Relaxed crystal structures

Sc2GeS4 (Pnma), relaxed in r2SCAN:
{"group": "Pnma", "cell": {"a": 11.869, "b": 3.719, "c": 13.451}, "sites": [["Sc", "4c", 0.0797, 0.25, 0.1195], ["Sc", "4c", 0.0823, 0.25, 0.5863], ["Ge", "4c", 0.3055, 0.25, 0.329], ["S", "4c", 0.0827, 0.25, 0.9255], ["S", "4c", 0.2884, 0.25, 0.6644], ["S", "4c", 0.3784, 0.25, 0.9667], ["S", "4c", 0.4631, 0.25, 0.2204]]}

TlScSiS4 (P21), relaxed in r2SCAN:
{"group": "P2_1", "cell": {"a": 6.164, "b": 6.485, "c": 8.626, "beta": 108.24}, "sites": [["Tl", "2a", 0.7436, 0.52, 0.9318], ["Sc", "2a", 0.2314, 0.0148, 0.5484], ["Si", "2a", 0.7795, 0.0505, 0.6666], ["S", "2a", 1.0277, 0.2877, 0.7086], ["S", "2a", 0.9885, 0.7846, 0.688], ["S", "2a", 0.5583, 0.1138, 0.4292], ["S", "2a", 0.5765, 0.0489, 0.8218]]}

TlScGeS4 (P21), relaxed in r2SCAN:
{"group": "P2_1", "cell": {"a": 6.252, "b": 6.564, "c": 8.632, "beta": 108.17}, "sites": [["Tl", "2a", 0.7404, 0.52, 0.9318], ["Sc", "2a", 0.2275, 0.0332, 0.5481], ["Ge", "2a", 0.7766, 0.0626, 0.6673], ["S", "2a", 0.0309, 0.3073, 0.7066], ["S", "2a", 0.9973, 0.794, 0.6896], ["S", "2a", 0.5446, 0.1349, 0.4231], ["S", "2a", 0.5634, 0.0678, 0.8256]]}

TlScSiS4 (C2/m), relaxed in r2SCAN:
{"group": "C2/m", "cell": {"a": 11.297, "b": 7.769, "c": 9.672, "beta": 123.34}, "sites": [["Tl", "4i", 0.2669, 0.5, 0.4644], ["Sc", "4g", 0, 0.254, 0], ["Si", "4i", 0.3689, 0, 0.1525], ["S", "8j", 0.4907, 0.2246, 0.2596], ["S", "4i", 0.1834, 0, 0.1617], ["S", "4i", 0.1856, 0.5, 0.0972]]}

TlScSiSeS3 (P21), relaxed in r2SCAN:
{"group": "P2_1", "cell": {"a": 6.222, "b": 6.489, "c": 8.792, "beta": 109.15}, "sites": [["Tl", "2a", 0.7666, 0.52, 0.9305], ["Sc", "2a", 0.2304, -0.0062, 0.5465], ["Si", "2a", 0.7872, 0.0316, 0.6648], ["S", "2a", 0.0341, 0.2681, 0.7041], ["S", "2a", 0.9923, 0.7643, 0.6841], ["S", "2a", 0.5555, 0.0968, 0.4333], ["Se", "2a", 0.5899, 0.0271, 0.8378]]}

PbScAlS4 (P21), relaxed in r2SCAN:
{"group": "P2_1", "cell": {"a": 6.358, "b": 6.707, "c": 7.959, "beta": 107.79}, "sites": [["Pb", "2a", 0.7288, 0.52, 0.9249], ["Sc", "2a", 0.2044, 0.1083, 0.543], ["Al", "2a", 0.7533, 0.1045, 0.664], ["S", "2a", -0.0023, 0.3608, 0.7147], ["S", "2a", 0.0028, 0.8612, 0.7025], ["S", "2a", 0.515, 0.1832, 0.4033], ["S", "2a", 0.5439, 0.144, 0.8436]]}

TlScSiSeS3 (P21), relaxed in r2SCAN:
{"group": "P2_1", "cell": {"a": 6.217, "b": 6.617, "c": 8.725, "beta": 109.07}, "sites": [["Tl", "2a", 0.7231, 0.52, 0.9262], ["Sc", "2a", 0.2365, 0.0325, 0.548], ["Si", "2a", 0.7822, 0.0644, 0.669], ["Se", "2a", 0.0448, 0.3144, 0.7274], ["S", "2a", 0.9889, 0.8062, 0.6794], ["S", "2a", 0.5601, 0.1407, 0.4347], ["S", "2a", 0.58, 0.0533, 0.8202]]}

PbScAlS4 (C2/m), relaxed in r2SCAN:
{"group": "C2/m", "cell": {"a": 11.883, "b": 7.897, "c": 9.407, "beta": 128.71}, "sites": [["Pb", "4i", 0.2536, 0.5, 0.4764], ["Sc", "4g", 0, 0.2577, 0], ["Al", "4i", 0.373, 0, 0.1625], ["S", "8j", 0.5166, 0.2283, 0.2883], ["S", "4i", 0.1859, 0, 0.1647], ["S", "4i", 0.1896, 0.5, 0.1188]]}

TlScSiSeS3 (P212121), relaxed in r2SCAN:
{"group": "P2_12_12_1", "cell": {"a": 6.195, "b": 6.51, "c": 16.694}, "sites": [["Tl", "4a", -0.0249, 0.5007, 0.4665], ["Sc", "4a", 0.7061, 0.9782, 0.272], ["Si", "4a", 0.2136, 0.0166, 0.3328], ["S", "4a", 0.4427, 0.2525, 0.352], ["S", "4a", 0.4074, 0.7488, 0.3426], ["S", "4a", 0.0861, 0.084, 0.2181], ["Se", "4a", 0.9333, 0.0114, 0.4182]]}

TlScSiSeS3 (P21), relaxed in r2SCAN:
{"group": "P2_1", "cell": {"a": 6.492, "b": 16.646, "c": 6.218, "beta": 89.96}, "sites": [["Tl", "2a", 0.5088, 0.464, 0.7195], ["Tl", "2a", -0.0035, 0.0373, 0.8676], ["Sc", "2a", 0.9823, 0.2733, 0.3743], ["Sc", "2a", 0.4829, 0.2287, -0.0385], ["Si", "2a", 0.0215, 0.3336, 0.8784], ["Si", "2a", 0.5199, 0.1676, 0.4561], ["S", "2a", 0.2574, 0.3534, 0.107], ["S", "2a", 0.7544, 0.15, 0.223], ["S", "2a", 0.7541, 0.3433, 0.0741], ["S", "2a", 0.2529, 0.1591, 0.2595], ["S", "2a", 0.087, 0.2181, 0.752], ["S", "2a", 0.5874, 0.283, 0.5802], ["Se", "2a", 0.0178, 0.4189, 0.5985], ["Se", "2a", 0.516, 0.0816, 0.7349]]}
